Relaxed structures from a DFT study of Au (Fm-3m); in shear on (001) along [110]

They can include metastable forms, forms that only their symmetry keeps from distorting, and reference structures, such as a clean host or a free molecule. Many lattices were held, and may come from another functional.

The crystal (Au), relaxed in r2SCAN with its shear strain held at 1.4% and its other strains free:
{"group": "C2/m", "cell": {"a": 5.019, "b": 2.917, "c": 2.917, "beta": 124.72}, "sites": [["Au", "2a", 0, 0, 0]]}

The crystal (Au), relaxed in r2SCAN with its shear strain held at 3.5% and its other strains free:
{"group": "C2/m", "cell": {"a": 4.977, "b": 2.918, "c": 2.908, "beta": 123.73}, "sites": [["Au", "2a", 0, 0, 0]]}

The crystal (Au), relaxed in r2SCAN with its shear strain held at 7% and its other strains free:
{"group": "C2/m", "cell": {"a": 4.938, "b": 2.908, "c": 2.883, "beta": 121.7}, "sites": [["Au", "2a", 0, 0, 0]]}

The crystal (Au), relaxed in r2SCAN with its shear strain held at 10.5% and its other strains free:
{"group": "C2/m", "cell": {"a": 4.914, "b": 2.893, "c": 2.862, "beta": 119.61}, "sites": [["Au", "2a", 0, 0, 0]]}

The crystal (Au), relaxed in r2SCAN with its shear strain held at 17.5% and its other strains free:
{"group": "C2/m", "cell": {"a": 4.879, "b": 2.871, "c": 2.827, "beta": 115.57}, "sites": [["Au", "2a", 0, 0, 0]]}

The crystal (Au), relaxed in r2SCAN with its shear strain held at 12.25% and its other strains free:
{"group": "C2/m", "cell": {"a": 4.904, "b": 2.886, "c": 2.852, "beta": 118.59}, "sites": [["Au", "2a", 0, 0, 0]]}

The crystal (Au), relaxed in r2SCAN with its shear strain held at 15.75% and its other strains free:
{"group": "C2/m", "cell": {"a": 4.887, "b": 2.876, "c": 2.835, "beta": 116.57}, "sites": [["Au", "2a", 0, 0, 0]]}

The crystal (Au), relaxed in r2SCAN with its shear strain held at 14% and its other strains free:
{"group": "C2/m", "cell": {"a": 4.895, "b": 2.881, "c": 2.843, "beta": 117.57}, "sites": [["Au", "2a", 0, 0, 0]]}

The crystal (Au), relaxed in PBEsol with its shear strain held at 1.4% and its other strains free:
{"group": "C2/m", "cell": {"a": 4.969, "b": 2.888, "c": 2.887, "beta": 124.72}, "sites": [["Au", "2a", 0, 0, 0]]}

The crystal (Au), relaxed in PBEsol with its shear strain held at 3.5% and its other strains free:
{"group": "C2/m", "cell": {"a": 4.93, "b": 2.886, "c": 2.878, "beta": 123.69}, "sites": [["Au", "2a", 0, 0, 0]]}

The crystal (Au), relaxed in PBEsol with its shear strain held at 7% and its other strains free:
{"group": "C2/m", "cell": {"a": 4.891, "b": 2.875, "c": 2.855, "beta": 121.69}, "sites": [["Au", "2a", 0, 0, 0]]}

The crystal (Au), relaxed in PBEsol with its shear strain held at 10.5% and its other strains free:
{"group": "C2/m", "cell": {"a": 4.862, "b": 2.864, "c": 2.835, "beta": 119.66}, "sites": [["Au", "2a", 0, 0, 0]]}

The crystal (Au), relaxed in PBEsol with its shear strain held at 14% and its other strains free:
{"group": "C2/m", "cell": {"a": 4.84, "b": 2.854, "c": 2.816, "beta": 117.63}, "sites": [["Au", "2a", 0, 0, 0]]}

The crystal (Au), relaxed in PBEsol with its shear strain held at 17.5% and its other strains free:
{"group": "C2/m", "cell": {"a": 4.823, "b": 2.845, "c": 2.8, "beta": 115.62}, "sites": [["Au", "2a", 0, 0, 0]]}

The crystal (Au), relaxed in PBEsol with its shear strain held at 21% and its other strains free:
{"group": "C2/m", "cell": {"a": 4.812, "b": 2.836, "c": 2.788, "beta": 113.65}, "sites": [["Au", "2a", 0, 0, 0]]}

The crystal (Au), relaxed in PBEsol with its shear strain held at 12.25% and its other strains free:
{"group": "C2/m", "cell": {"a": 4.85, "b": 2.859, "c": 2.825, "beta": 118.64}, "sites": [["Au", "2a", 0, 0, 0]]}

The crystal (Au), relaxed in PBEsol with its shear strain held at 15.29% and its other strains free:
{"group": "C2/m", "cell": {"a": 4.833, "b": 2.851, "c": 2.81, "beta": 116.89}, "sites": [["Au", "2a", 0, 0, 0]]}

The crystal (Au), relaxed in RPBE with its shear strain held at 1.4% and its other strains free:
{"group": "C2/m", "cell": {"a": 5.11, "b": 2.97, "c": 2.97, "beta": 124.72}, "sites": [["Au", "2a", 0, 0, 0]]}

The crystal (Au), relaxed in RPBE with its shear strain held at 3.5% and its other strains free:
{"group": "C2/m", "cell": {"a": 5.069, "b": 2.97, "c": 2.96, "beta": 123.71}, "sites": [["Au", "2a", 0, 0, 0]]}

The crystal (Au), relaxed in RPBE with its shear strain held at 7% and its other strains free:
{"group": "C2/m", "cell": {"a": 5.025, "b": 2.962, "c": 2.938, "beta": 121.75}, "sites": [["Au", "2a", 0, 0, 0]]}

The crystal (Au), relaxed in RPBE with its shear strain held at 10.5% and its other strains free:
{"group": "C2/m", "cell": {"a": 4.997, "b": 2.949, "c": 2.917, "beta": 119.7}, "sites": [["Au", "2a", 0, 0, 0]]}

The crystal (Au), relaxed in RPBE with its shear strain held at 17.5% and its other strains free:
{"group": "C2/m", "cell": {"a": 4.96, "b": 2.928, "c": 2.884, "beta": 115.67}, "sites": [["Au", "2a", 0, 0, 0]]}

The crystal (Au), relaxed in RPBE with its shear strain held at 21% and its other strains free:
{"group": "C2/m", "cell": {"a": 4.948, "b": 2.919, "c": 2.872, "beta": 113.72}, "sites": [["Au", "2a", 0, 0, 0]]}

The crystal (Au), relaxed in RPBE with its shear strain held at 12.25% and its other strains free:
{"group": "C2/m", "cell": {"a": 4.986, "b": 2.943, "c": 2.907, "beta": 118.68}, "sites": [["Au", "2a", 0, 0, 0]]}

The crystal (Au), relaxed in RPBE with its shear strain held at 14% and its other strains free:
{"group": "C2/m", "cell": {"a": 4.976, "b": 2.938, "c": 2.899, "beta": 117.67}, "sites": [["Au", "2a", 0, 0, 0]]}
